Relaxed structures: amorphous SiO2/HfO2 with an oxide layer of 75% Ta and 25% Po

Each slab has the added oxide between SiO2 below and HfO2 above. Learned potentials melted, quenched and relaxed it. DFT then relaxed only its middle, for up to 12 steps.

A slab (Hf24O115Po2Si24Ta6), relaxed in r2SCAN:
171
Lattice="10.5 0 0 0 10.5 0 0 0 30" pbc="T T F"
O 4.682 3.587 5.387
O 3.889 1.062 5.471
O 7.399 4.626 5.499
O 5.248 6.187 5.464
O 4.439 8.883 5.561
O 2.062 2.992 5.823
O 0.279 1.008 5.903
Si 5.783 4.693 5.882
Si 3.622 2.554 6.11
O 9.86 3.636 6.075
O 9.553 6.292 6.233
O 8.658 9.953 6.16
Si 5.192 7.603 6.259
Si 4.602 10.347 6.268
O 6.201 0.14 6.436
Si 0.587 2.57 6.395
Si 8.778 4.847 6.399
O 6.732 8.081 6.536
O 0.325 8.695 6.67
Si 10.162 10.208 6.701
Si 7.301 9.563 6.938
Si 10.303 7.266 7.324
O 5.727 4.439 7.474
O 4.367 7.405 7.629
O 3.867 2.398 7.729
O 4.069 10.345 7.813
O 8.222 4.952 7.946
O 1.017 6.368 7.94
O 0.714 2.523 8.011
O 10.142 0.188 8.255
O 7.586 9.566 8.541
Si 6.739 4.906 8.632
O 9.318 7.638 8.568
Si 4.22 1.172 8.755
Si 10.347 1.604 9.022
Si 4.479 6.776 9.102
O 8.908 2.3 9.18
O 5.911 6.084 9.307
O 3.162 5.95 9.365
Si 1.557 6.125 9.467
Si 8.404 8.554 9.542
O 5.539 1.293 9.652
O 3.007 1.07 9.808
O 6.887 3.827 9.826
O 1.216 4.735 10.229
O 4.575 8.018 10.172
Si 8.092 2.926 10.423
O 7.239 7.874 10.429
O 0.519 1.489 10.461
O 1.068 7.316 10.465
O 9.479 8.902 10.718
Si 2.038 1.437 11.022
Si 5.861 8.341 11.125
Si 6.03 1.01 11.187
O 7.505 1.662 11.248
O 9.028 3.857 11.326
Si 10.336 7.725 11.474
O 5.986 9.914 11.453
O 2.44 2.874 11.654
Si 1.878 4.378 11.694
O 9.506 6.38 11.895
O 2.09 0.261 12.104
O 3.062 5.41 12.176
O 5.169 1.711 12.372
Si 9.605 4.838 12.471
O 5.571 7.454 12.467
O 0.678 4.533 12.746
O 0.339 8.361 12.866
Ta 3.96 6.75 13.206
O 2.927 8.166 13.507
Po 1.3 9.864 13.748
O 8.88 4.447 13.846
Si 5.495 1.632 13.977
O 9.944 0.286 14.108
O 7.089 1.168 14.09
O 4.661 0.429 14.682
O 5.208 2.978 14.81
O 4.318 6.159 14.9
Ta 8.457 0.686 15.293
O 8.054 6.118 15.498
O 8.543 8.968 15.504
O 9.035 2.325 15.797
O 0.461 4.021 15.773
Ta 8.87 4.379 15.787
O 0.866 8.901 15.932
O 2.086 1.59 16.056
O 5.569 8.397 16.275
Si 9.847 8.93 16.496
O 7.237 3.848 16.556
Hf 7.478 7.503 16.635
Hf 5.006 10.447 16.557
O 7.045 0.264 16.701
Hf 5.283 3.664 16.706
O 3.221 4.13 16.771
Ta 1.595 3.25 16.947
Po 4.071 7.12 16.886
O 3.247 9.477 16.927
O 9.87 0.027 17.007
Hf 1.584 0.018 17.154
O 5.778 5.95 17.151
O 9.583 5.227 17.392
O 9.45 7.778 17.512
O 5.183 1.809 17.575
O 0.948 1.79 18.32
O 1.062 4.258 18.671
O 7.251 7.429 18.654
O 5.139 9.886 18.687
O 8.294 2.038 18.799
O 5.07 4.303 18.817
O 0.945 9.773 18.919
Hf 6.613 0.77 18.95
O 4.472 7.133 19.021
O 8.175 9.962 19.039
Ta 10.191 5.778 19.073
Hf 9.838 0.667 19.229
O 1.255 6.864 19.157
O 7.98 5.043 19.265
Ta 6.202 5.885 19.363
O 2.977 2.021 20.156
O 9.609 7.246 20.321
Hf 4.744 8.713 20.308
O 6.301 2.145 20.386
Hf 1.321 3.12 20.367
Hf 4.492 3.241 20.448
Hf 8.137 3.318 20.362
Hf 0.988 8.45 20.378
Hf 8.003 8.466 20.383
O 9.995 2.089 20.642
O 10.016 4.622 20.709
O 6.26 7.242 20.812
O 2.867 9.221 20.789
O 2.868 4.473 20.917
O 6.268 4.626 20.94
O 9.867 9.768 20.881
O 6.396 9.885 20.868
O 1.119 3.367 22.519
O 4.618 3.366 22.519
O 8.114 3.368 22.522
O 1.129 8.617 22.516
O 4.63 8.616 22.52
O 8.124 8.619 22.516
O 1.122 0.646 22.709
O 4.623 0.645 22.716
O 8.122 0.649 22.713
O 1.123 5.895 22.713
O 4.625 5.896 22.715
O 8.124 5.896 22.714
Hf 2.873 4.782 23
Hf 6.372 4.781 23.003
Hf 9.872 4.782 23.002
Hf 2.872 10.032 22.999
Hf 6.373 10.032 23.002
Hf 9.872 10.034 22.995
Hf 1.119 2.118 24.102
Hf 4.619 2.12 24.105
Hf 8.119 2.118 24.106
Hf 1.126 7.37 24.101
Hf 4.627 7.369 24.106
Hf 8.126 7.369 24.103
O 2.867 0.974 24.525
O 6.371 0.972 24.53
O 9.871 0.971 24.526
O 2.868 3.417 24.477
O 6.363 3.414 24.48
O 9.865 3.414 24.476
O 2.875 6.226 24.525
O 6.377 6.222 24.531
O 9.876 6.223 24.529
O 2.877 8.668 24.477
O 6.378 8.665 24.478
O 9.875 8.665 24.468

A slab (Hf24O115Po2Si24Ta6), relaxed in r2SCAN:
171
Lattice="10.5 0 0 0 10.5 0 0 0 30" pbc="T T F"
O 6.337 0.711 5.423
O 6.951 3.549 5.353
O 4.456 2.57 5.724
O 8.089 6.135 5.679
O 9.718 8.455 5.736
Si 6.037 2.273 5.865
O 7.079 8.586 5.905
O 1.895 8.942 5.887
O 0.237 0.528 6.03
Si 7.242 4.876 6.326
Si 8.378 7.651 6.271
Si 0.393 9.435 6.329
Si 6.135 9.835 6.345
O 2.039 2.406 6.36
O 3.613 6.975 6.415
O 4.548 9.423 6.395
O 5.799 5.492 6.719
Si 3.227 8.515 6.742
Si 0.662 1.818 6.936
O 9.952 2.892 6.851
Si 3.451 2.865 6.98
O 3.433 4.455 7.262
Si 4.321 5.8 7.285
O 6.229 2.314 7.462
O 8.01 4.345 7.67
O 6.647 10.227 7.842
O 8.595 7.397 7.858
O 0.296 9.447 7.942
Si 8.977 3.139 8.134
O 2.76 8.645 8.316
O 3.767 2.085 8.397
Si 6.831 1.205 8.463
O 0.946 1.65 8.547
O 8.358 1.677 8.565
O 4.397 6.359 8.782
Si 1.286 8.733 9.004
O 0.512 7.299 9.181
Si 9.366 7.49 9.289
O 9.796 3.423 9.507
O 5.92 1.262 9.791
Si 4.383 1.776 9.855
Si 0.661 2.606 9.861
O 1.619 3.851 10.239
O 9.134 8.861 10.21
O 3.414 0.631 10.444
Si 4.385 6.408 10.372
O 1.421 9.455 10.428
O 8.674 6.57 10.461
O 4.395 3.003 10.898
O 5.631 5.529 10.928
O 4.649 7.932 10.886
O 3.026 5.856 11.039
Si 1.986 0.292 11.098
O 0.891 1.494 11.053
Si 8.602 7.912 11.477
Si 1.953 4.752 11.56
O 7.12 8.439 11.86
Si 5.564 8.236 12.2
O 0.784 5.534 12.329
Si 4.091 3.113 12.497
Si 5.894 5.424 12.521
O 2.586 3.675 12.626
O 7.434 5.05 12.734
O 2.39 10.456 12.662
O 9.514 7.732 12.781
O 4.984 9.585 12.864
O 5.494 6.887 13.146
O 4.332 1.667 13.179
O 9.142 2.941 13.235
O 5.04 4.222 13.173
Si 3.894 0.128 13.416
Si 8.23 4.181 13.825
O 9.562 0.076 13.889
Hf 0.078 6.438 13.928
O 9.171 5.266 14.573
Ta 8.803 1.683 14.672
O 7.312 3.185 14.75
Po 0.885 10.357 14.776
O 3.507 10.315 14.925
O 7.245 0.689 15.244
O 1.462 5.554 15.152
O 0.327 1.912 15.27
O 0.507 8.216 15.262
O 4.001 5.901 16.086
O 5.228 8.845 16.158
O 4.513 1.544 16.519
O 8.727 2.269 16.569
Hf 6.468 2.083 16.692
O 6.97 6.899 16.713
Po 7.154 9.103 16.723
O 10.39 10.419 16.738
O 6.041 4.051 16.806
Ta 2.235 5.311 16.801
Ta 4.16 10.259 16.927
O 2.294 9.875 16.975
O 0.635 3.949 17.096
Ta 5.54 5.753 17.128
Ta 0.683 8.651 17.248
Ta 0.092 2.228 17.272
O 2.02 7.193 17.338
O 3.224 3.805 17.437
O 6.181 0.182 17.64
O 9.506 8.012 17.839
O 1.345 1.849 18.744
O 4.495 6.154 18.705
O 6.746 2.462 18.777
O 7.004 8.567 18.78
O 9.458 2.289 18.853
O 4.185 9.093 18.86
O 9.469 5.321 18.978
O 6.889 5.422 19.003
O 1.901 5.422 19.057
O 1.296 8.805 19.083
Hf 8.293 7.004 19.194
Hf 2.891 3.201 19.283
Hf 2.886 7.414 19.392
O 4.025 1.568 19.466
Hf 8.212 3.769 19.476
Hf 5.665 8.906 20.322
Hf 5.634 2.053 20.43
O 4.408 3.909 20.442
O 9.473 0.166 20.474
Hf 0.39 5.392 20.497
Hf 5.481 5.593 20.548
Hf 0.157 1.812 20.554
O 9.652 7.306 20.591
Hf 0.154 9.161 20.692
O 4.348 7.333 20.843
O 6.355 0.202 20.907
O 1.618 3.587 20.917
O 9.606 3.688 20.932
O 6.923 7.228 20.916
O 6.881 3.765 21.037
O 1.664 7.132 21.018
O 1.478 0.232 21.077
O 0.422 1.966 22.653
O 5.671 1.966 22.66
O 0.422 5.466 22.654
O 5.671 5.465 22.66
O 0.423 8.965 22.655
O 5.672 8.965 22.66
O 2.949 1.961 22.855
O 8.197 1.961 22.855
O 2.95 5.461 22.853
O 8.198 5.462 22.855
O 2.951 8.961 22.852
O 8.2 8.96 22.855
Hf 1.838 0.211 23.139
Hf 7.087 0.21 23.144
Hf 1.837 3.711 23.138
Hf 7.086 3.711 23.144
Hf 1.837 7.211 23.137
Hf 7.086 7.211 23.144
Hf 4.422 1.959 24.244
Hf 9.675 1.96 24.239
Hf 4.421 5.46 24.244
Hf 9.674 5.46 24.24
Hf 4.422 8.959 24.243
Hf 9.675 8.959 24.241
O 0.469 0.214 24.611
O 5.718 0.212 24.616
O 0.469 3.712 24.61
O 5.718 3.712 24.618
O 0.47 7.213 24.612
O 5.718 7.214 24.618
O 3.277 0.21 24.666
O 8.529 0.21 24.667
O 3.277 3.711 24.666
O 8.529 3.711 24.666
O 3.276 7.21 24.665
O 8.529 7.21 24.668

A slab (Hf24O115Po2Si24Ta6), relaxed in r2SCAN:
171
Lattice="10.5 0 0 0 10.5 0 0 0 30" pbc="T T F"
O 7.549 8.555 5.392
O 10.416 8.448 5.529
O 9.002 6.321 5.574
O 5.518 10.246 5.737
O 6.22 2.295 5.924
Si 8.935 7.883 5.934
O 3.552 1.296 6.034
O 8.865 1.651 6.117
O 2.268 9.375 6.146
O 2.024 6.709 6.186
O 0.997 1.225 6.262
O 0.493 4.634 6.332
Si 5.123 1.172 6.414
O 8.237 4.099 6.383
Si 1.264 8.144 6.433
Si 6.49 9.203 6.471
Si 7.66 2.62 6.636
Si 9.44 5.14 6.602
Si 2.34 0.419 6.668
Si 10.136 1.412 7.087
Si 1.809 5.321 7.053
O 5.609 8.139 7.327
O 3.163 4.462 7.355
O 8.773 8.165 7.542
O 7.305 10.165 7.519
O 9.89 0.076 7.965
O 0.75 8.021 7.982
O 5.156 1.197 8.052
O 10.246 2.674 8.116
O 9.471 5.821 8.079
O 7.465 2.416 8.24
Si 8.641 9.618 8.244
O 2.434 0.303 8.278
O 1.423 5.681 8.605
Si 4.047 4.688 8.747
O 5.323 3.706 8.752
O 4.529 6.225 8.758
Si 0.167 6.698 8.778
Si 5.025 7.752 8.803
Si 6.013 2.256 8.949
O 3.753 8.69 9.219
Si 2.854 9.937 9.539
Si 9.889 2.397 9.738
O 8.483 9.192 9.747
O 6.169 7.809 9.944
O 8.729 1.305 10.23
O 3.286 4.447 10.171
O 0.74 1.723 10.325
O 10.35 7.197 10.299
O 1.456 9.603 10.319
O 6.213 1.872 10.504
O 9.545 3.758 10.527
O 3.216 0.646 10.641
Si 7.327 8.611 10.714
Si 1.585 0.578 11.038
Si 7.404 0.967 11.161
O 6.668 10 11.201
O 8.202 7.711 11.741
Si 9.853 7.969 11.666
Si 3.578 4.734 11.755
O 9.902 9.601 11.923
O 5.143 4.641 12.092
O 3.087 6.324 12.147
Si 9.232 3.81 12.153
O 7.679 3.759 12.483
O 1.423 0.636 12.632
O 7.956 1.024 12.677
O 2.787 3.658 12.684
O 9.811 5.174 12.735
O 10.077 2.584 12.818
O 3.654 9.333 12.884
Ta 9.84 0.705 13.005
O 0.161 7.44 12.978
Po 3.704 0.942 13.313
Po 3.922 7.468 13.614
Hf 6.284 4.456 13.742
Si 0.037 6.061 13.849
O 6.724 6.297 14.156
O 1.295 5.229 14.448
O 9.878 0.282 14.721
O 2.634 1.95 14.681
O 4.287 4.729 14.676
O 2.241 7.7 14.706
O 6.646 9.094 14.699
Ta 2.649 3.9 14.767
O 4.917 0.627 14.884
O 6.784 3.219 15.23
O 9.616 6.41 15.173
Hf 7.651 7.456 15.476
O 9.51 3.745 15.879
Si 2.413 8.594 16.083
O 3.982 8.944 16.077
O 1.493 9.932 16.121
Ta 5.709 9.857 16.108
O 9.043 8.768 16.224
O 2.498 3.682 16.628
Hf 7.878 2.625 16.714
Ta 10.14 10.152 16.657
O 6.798 0.686 16.934
Ta 9.476 5.259 16.926
O 7.752 5.922 16.855
O 6.411 8.148 16.962
O 9.331 1.237 17.073
O 1.958 7.677 17.326
O 8.665 4.005 18.193
O 6.474 2.82 18.345
O 10.334 6.276 18.437
Hf 2.508 2.874 18.507
O 10.387 9.521 18.499
O 5.183 9.804 18.534
O 5.288 6.12 18.718
O 0.624 2.78 18.815
Hf 6.28 7.96 18.997
Hf 6.584 0.866 19.094
Ta 1.223 7.87 19.09
O 3.334 1.205 19.153
Hf 6.768 4.677 19.242
O 7.695 6.621 19.546
O 7.607 9.463 19.522
O 3.203 4.266 19.594
O 8.385 1.314 19.814
O 2.226 9.259 19.759
O 2.195 6.66 20.006
Hf 9.753 2.819 20.232
Hf 3.966 10.125 20.184
Hf 4.038 5.879 20.299
Hf 9.422 10.005 20.273
Hf 9.426 6.004 20.38
O 8.233 4.331 20.579
O 10.317 7.995 20.626
O 5.011 8.053 20.591
O 5.542 0.854 20.752
O 0.142 1.001 20.825
O 0.234 4.554 20.815
O 5.574 4.612 20.809
O 4.172 2.764 22.431
O 9.425 2.767 22.422
O 4.174 6.26 22.431
O 9.425 6.259 22.421
O 4.178 9.76 22.429
O 9.428 9.759 22.421
O 1.452 2.755 22.623
O 6.699 2.759 22.626
O 1.452 6.255 22.625
O 6.701 6.258 22.627
O 1.455 9.756 22.62
O 6.702 9.758 22.622
Hf 0.342 1.004 22.905
Hf 5.59 1.008 22.915
Hf 0.339 4.505 22.908
Hf 5.587 4.509 22.916
Hf 0.342 8.004 22.906
Hf 5.59 8.009 22.915
Hf 2.923 2.754 24.015
Hf 8.177 2.758 24.009
Hf 2.924 6.254 24.015
Hf 8.178 6.256 24.01
Hf 2.925 9.754 24.013
Hf 8.178 9.757 24.007
O 1.778 1.003 24.436
O 4.22 1.008 24.387
O 7.033 1.007 24.436
O 9.472 1.01 24.375
O 1.777 4.503 24.438
O 4.218 4.509 24.39
O 7.03 4.508 24.439
O 9.471 4.511 24.382
O 1.778 8.006 24.437
O 4.22 8.007 24.386
O 7.032 8.009 24.437
O 9.472 8.007 24.377

A slab (Hf24O115Po2Si24Ta6), relaxed in r2SCAN:
171
Lattice="10.5 0 0 0 10.5 0 0 0 30" pbc="T T F"
O 5.884 4.93 5.42
O 6.747 2.186 5.507
O 7.482 9.965 5.573
O 4.007 6.961 5.705
O 6.456 7.503 5.718
O 4.28 2.982 5.869
O 2.08 8.963 5.913
O 2.395 1.121 5.989
O 1.597 6.34 6.042
Si 5.82 3.424 6.076
O 1.711 3.65 6.073
Si 5.43 6.338 6.148
Si 7.099 0.85 6.373
Si 2.645 7.499 6.394
O 8.898 7.745 6.431
Si 7.484 8.54 6.384
Si 2.865 2.581 6.509
O 9.919 5.189 6.492
Si 1.023 4.974 6.684
Si 1.762 10.338 6.743
O 0.201 0.15 7.073
O 5.765 0.5 7.273
Si 9.241 6.435 7.321
O 8.332 1.097 7.393
O 6.34 3.605 7.617
O 5.428 6.012 7.763
O 7.07 8.876 7.933
O 7.943 5.783 8.013
O 2.886 7.628 7.999
O 3.097 2.569 8.109
Si 9.657 0.679 8.203
O 2.472 10.2 8.187
O 1.308 4.886 8.286
Si 6.574 5.019 8.4
O 10.321 6.966 8.443
Si 6.027 9.979 8.523
Si 3.154 8.936 8.921
O 10.076 2.051 8.998
O 4.735 9.194 9.051
Si 0.499 5.769 9.373
O 9.556 10.12 9.426
O 6.748 0.364 9.682
Si 2.944 2.763 9.701
O 9.953 4.654 9.945
O 6.454 4.674 9.962
O 3.894 4.023 10.08
Si 10.389 3.095 10.179
O 1.498 3.034 10.348
O 2.482 8.742 10.367
O 3.487 1.429 10.495
O 1.451 6.327 10.545
Si 5.258 4.143 10.922
O 10.389 8.245 11.014
Si 9.519 9.577 10.958
Si 1.442 7.813 11.203
Si 6.939 0.038 11.267
O 7.954 9.269 11.322
O 9.6 2.646 11.512
O 5.483 2.667 11.605
O 5.387 10.465 11.731
Si 4.455 1.332 11.786
O 10.136 0.063 12.131
O 5.135 5.253 12.064
O 7.613 1.101 12.324
O 1.829 7.919 12.749
Ta 9.614 1.677 13.139
O 5.71 7.688 13.126
O 3.961 1.33 13.299
Si 5.647 6.066 13.344
O 0.422 2.969 13.676
O 7.19 5.639 13.707
Po 6.318 1.782 14.12
Po 1.881 9.51 14.113
O 8.319 2.258 14.395
O 6.478 10.282 14.431
O 4.509 5.816 14.481
O 3.662 8.661 14.595
O 2.004 4.846 14.733
Ta 5.487 8.728 14.711
O 10.491 0.642 14.851
Si 0.711 3.901 14.977
O 9.23 7.43 15.033
O 9.816 4.74 15.27
Ta 8.278 5.888 15.291
O 1.07 8.28 15.447
Si 3.426 5.116 15.482
O 6.561 7.44 15.62
O 4.17 3.71 15.915
O 6.84 4.598 16.001
O 2.458 0.11 16.084
O 1.098 2.89 16.199
O 6.157 1.835 16.259
Ta 0.637 1.055 16.587
Ta 10.061 8.275 16.74
O 3.205 5.953 16.828
O 5.072 9.244 16.804
O 8.445 9.186 16.899
Ta 5.788 3.508 16.957
O 8.213 6.457 17.222
Hf 6.786 8.218 17.494
O 0.478 9.747 17.487
O 9.627 1.538 17.573
Hf 3.299 9.809 17.765
O 10.467 7.269 18.349
O 5.308 7.046 18.447
O 1.85 1.073 18.52
O 7.006 3.605 18.544
O 4.588 4.059 18.527
O 4.365 0.764 18.707
O 2.674 8.028 18.679
Hf 3.45 6.014 18.811
O 2.053 4.215 18.883
O 9.532 4.26 19.02
O 7.345 0.665 19.058
Hf 8.569 2.302 19.081
Hf 3.223 2.528 19.177
Hf 8.856 6.153 19.193
O 7.632 7.899 19.346
Hf 5.849 0.727 20.244
Hf 1.075 7.854 20.184
Hf 0.842 0.52 20.343
Hf 5.991 4.092 20.324
Hf 0.655 4.232 20.306
O 10.252 9.419 20.282
O 10.155 2.216 20.354
Hf 5.961 7.401 20.358
O 5.459 9.313 20.436
O 4.776 5.736 20.529
O 4.76 2.493 20.56
O 2.229 6.097 20.598
O 10.251 6.142 20.613
O 7.41 5.744 20.682
O 2.14 2.439 20.81
O 7.395 2.537 20.841
O 2.26 9.546 20.785
O 1.089 0.701 22.411
O 6.34 0.699 22.413
O 1.085 4.189 22.422
O 6.336 4.188 22.416
O 1.087 7.687 22.411
O 6.338 7.689 22.409
O 3.613 0.691 22.602
O 8.863 0.695 22.61
O 3.61 4.188 22.616
O 8.861 4.192 22.619
O 3.609 7.685 22.6
O 8.861 7.693 22.607
Hf 2.494 2.439 22.901
Hf 7.745 2.442 22.903
Hf 2.493 5.936 22.901
Hf 7.745 5.941 22.898
Hf 2.498 9.439 22.889
Hf 7.748 9.443 22.897
Hf 5.079 0.688 23.993
Hf 10.333 0.692 23.996
Hf 5.081 4.186 23.998
Hf 10.329 4.191 24.005
Hf 5.078 7.686 23.988
Hf 10.329 7.692 23.994
O 1.121 2.438 24.375
O 3.93 2.434 24.427
O 6.369 2.44 24.373
O 9.181 2.441 24.432
O 1.12 5.943 24.372
O 3.931 5.941 24.424
O 6.369 5.94 24.365
O 9.18 5.947 24.426
O 1.121 9.443 24.356
O 3.93 9.436 24.414
O 6.369 9.44 24.36
O 9.182 9.442 24.425

A slab (Hf24O115Po2Si24Ta6), relaxed in r2SCAN:
171
Lattice="10.5 0 0 0 10.5 0 0 0 30" pbc="T T F"
O 0.84 8.941 5.308
O 9.098 7.178 5.55
O 5.346 7.885 5.627
O 3.725 9.862 5.571
O 8.989 4.465 5.812
O 6.382 10.398 5.762
O 1.665 0.791 5.875
O 8.192 1.866 5.967
O 2.261 3.598 6.039
O 4.191 5.452 6.003
O 6.791 5.821 6.028
Si 2.143 9.735 6.012
Si 9.937 8.491 6.087
Si 5.168 9.394 6.195
O 8.937 9.77 6.176
Si 8.383 5.905 6.297
Si 5.375 6.476 6.425
Si 7.77 0.373 6.476
Si 1.586 2.216 6.637
Si 9.028 3.075 6.664
O 0.037 2.566 6.843
Si 2.922 4.879 6.831
O 1.899 6.135 7.07
O 2.336 8.826 7.373
O 10.449 7.977 7.541
Si 1.474 7.513 7.85
O 5.347 9.317 7.823
O 8.534 5.994 7.922
O 2.355 1.893 8.023
O 5.153 6.781 8.023
O 7.542 0.557 8.071
O 8.458 3.424 8.162
O 3.437 4.273 8.262
Si 5.214 8.133 8.938
Si 8.52 4.809 9.032
Si 2.932 2.97 9.077
O 1.448 7.073 9.388
Si 8.178 0.869 9.529
O 9.746 1.492 9.61
O 3.76 8.509 9.722
O 4.291 2.467 9.908
O 9.892 4.631 9.898
O 7.225 5.024 9.93
O 6.381 8.166 10.012
O 1.115 9.873 9.994
O 1.732 3.274 10.097
O 6.981 1.713 10.246
O 8.762 10.047 10.381
Si 10.298 0.206 10.546
Si 2.515 9.162 10.613
Si 5.587 2.273 10.905
Si 0.579 4.097 10.858
Si 0.984 6.923 10.935
O 9.901 7.159 11.133
Si 6.774 5.069 11.489
O 1.315 5.429 11.47
O 3.136 10.342 11.504
Si 6.255 7.877 11.614
O 1.947 8.015 11.639
O 5.999 3.654 11.698
O 5.754 6.322 11.735
O 5.235 1.156 12.037
O 0.122 0.665 12.07
O 0.128 3.275 12.156
O 8.146 5.425 12.321
O 7.704 7.978 12.268
O 5.301 8.987 12.27
Si 8.904 6.903 12.413
Si 4.4 10.328 12.496
Si 10.361 1.938 13.075
O 8.79 2.061 13.463
O 9.775 7.166 13.725
O 3.853 4.963 13.995
O 4.002 10.329 14.041
Po 7.268 0.89 14.126
O 8.42 9.776 14.214
O 0.865 2.068 14.349
Po 1.932 4.287 14.394
O 5.498 2.516 14.501
Hf 9.523 8.492 15.215
Ta 4.986 4.025 15.277
O 0.329 10.087 15.432
O 6.611 5.018 15.471
O 1.283 5.724 15.63
O 3.005 3.38 15.83
O 6.018 9.556 15.856
O 7.515 1.333 16.048
O 8.082 7.318 15.974
Hf 4.015 9.84 15.961
O 2.743 0.877 16.396
O 2.957 8.242 16.444
Ta 0.788 1.034 16.455
O 10.034 2.352 16.762
O 0.178 7.719 16.779
Ta 7.489 5.889 16.91
O 3.561 5.761 17.073
O 5.067 3.612 17.181
O 9.043 4.868 17.22
Ta 1.884 6.789 17.155
O 8.783 9.566 17.15
Ta 7.067 10.358 17.235
O 4.914 0.525 17.551
O 5.892 6.762 17.606
Hf 3.593 2.31 17.766
O 0.707 0.065 18.17
O 1.609 2.476 18.174
Hf 10.303 3.74 18.287
O 1.324 5.195 18.496
Ta 4.804 5.409 18.456
Hf 10.131 8.778 18.542
O 6.699 4.792 18.738
O 6.482 9.121 18.692
O 7.063 1.105 18.812
O 1.537 7.916 18.798
O 8.741 7.384 19.038
O 3.797 3.841 19.291
O 3.429 1.186 19.521
Hf 5.17 0.085 19.601
O 9.896 1.925 19.663
O 3.802 6.32 19.82
Hf 1.368 1.219 19.918
O 9.494 4.515 19.924
O 4.267 9.008 20.125
O 9.072 9.76 20.102
Hf 2.305 4.79 20.34
Hf 7.529 8.323 20.28
Hf 8.228 1.179 20.448
Hf 7.705 4.728 20.48
Hf 2.579 8.159 20.518
O 1.463 9.879 20.847
O 7.056 2.891 20.931
O 1.496 3.033 20.902
O 1.482 6.49 21.042
O 6.813 6.53 20.956
O 6.651 10.189 21.004
O 2.721 1.234 22.607
O 7.97 1.245 22.599
O 2.723 4.739 22.606
O 7.973 4.731 22.599
O 2.719 8.236 22.607
O 7.968 8.232 22.598
O 0.196 1.238 22.793
O 5.444 1.238 22.793
O 0.199 4.739 22.798
O 5.446 4.736 22.791
O 0.193 8.238 22.793
O 5.442 8.238 22.794
Hf 1.315 2.987 23.089
Hf 6.567 2.987 23.084
Hf 1.315 6.488 23.091
Hf 6.562 6.487 23.081
Hf 1.313 9.987 23.089
Hf 6.559 9.988 23.082
Hf 3.981 1.235 24.189
Hf 9.228 1.237 24.183
Hf 3.983 4.735 24.187
Hf 9.228 4.735 24.185
Hf 3.978 8.235 24.19
Hf 9.226 8.235 24.182
O 7.936 9.988 24.547
O 2.692 2.988 24.559
O 5.134 2.986 24.612
O 7.939 2.989 24.56
O 10.381 2.985 24.613
O 2.689 6.488 24.562
O 5.132 6.485 24.61
O 7.937 6.484 24.551
O 10.378 6.488 24.614
O 2.687 9.986 24.561
O 5.129 9.987 24.614
O 10.376 9.987 24.611
